Relaxed surfaces of CaFe2Si2 (I4/mmm)

Miller indices refer to the conventional cell with roughly a = 3.9 Å, c = 9.9 Å. A slab's termination, or an adsorbate's site, needn't be the most stable one. Unless it was free, the lattice is the bulk crystal's, which may come from another functional.

A (101) slab with N added as an adsorbate (Ca4Fe8NSi8, net moment 2.4 μB), relaxed in RPBE with the first 10 atoms held:
21
Lattice="1.9619 5.4851 0 -7.8477 0 0 0 0 21.5792" pbc="T T F"
Si -3.924 3.381 6.3
Si 0 3.381 6.3
Fe -5.886 2.726 7.151
Fe -1.962 2.726 7.151
Ca -3.924 0.163 7.381
Ca 0 0.163 7.381
Fe -3.924 3.045 8.672
Fe 0 3.045 8.672
Si -5.886 1.821 9.242
Si -1.962 1.821 9.242
Si -3.925 4.969 9.913
Si 0.005 5.008 9.854
Fe -5.88 3.802 10.406
Fe -1.96 3.802 10.419
Ca -3.907 1.286 11.632
Ca -0.039 1.276 11.7
Fe -0.014 4.16 11.969
Fe -3.927 4.551 12.204
Si -2.04 3.445 12.694
Si -5.83 3.471 12.667
N -5.866 0.551 12.819
